Relaxed structures: PdGa with Fe on 4 of 12 Pd sites and In on 2 of 12 Ga sites

The cell and atoms relaxed within their starting symmetry. The learned potential PET-MAD chose the sites of any additives.

The crystal (Fe4Ga10In2Pd8), relaxed in r2SCAN:
24
Lattice="7.031 -0.0908 0.0405 -3.594 6.0956 -0.018 0.0495 0.0032 8.4674" pbc="T T T"
Fe 3.31 3.761 0.26
Ga 1.036 4.624 0.943
Ga -1.885 5.833 0.933
Ga 4.232 1.49 0.968
Fe 1.89 2.17 1.574
Pd -1.119 3.508 1.681
Pd 6.357 0.25 1.79
Ga 3.49 3.926 2.799
Pd 3.397 0.005 2.992
Ga 1.112 0.694 3.737
In 0.683 3.658 3.747
In 5.286 1.672 3.828
Pd -1.854 4.274 4.674
Pd 2.561 5.388 4.728
Fe 2.768 2.335 4.84
Ga 3.525 -0.007 5.608
Pd 0.068 1.988 5.934
Ga 4.688 2.585 6.669
Ga 1.688 3.807 6.652
Ga -2.891 5.746 6.676
Pd 5.298 0.078 7.496
Fe 2.576 1.646 7.492
Pd -0.834 4.549 7.459
Ga 0.05 2.021 8.416
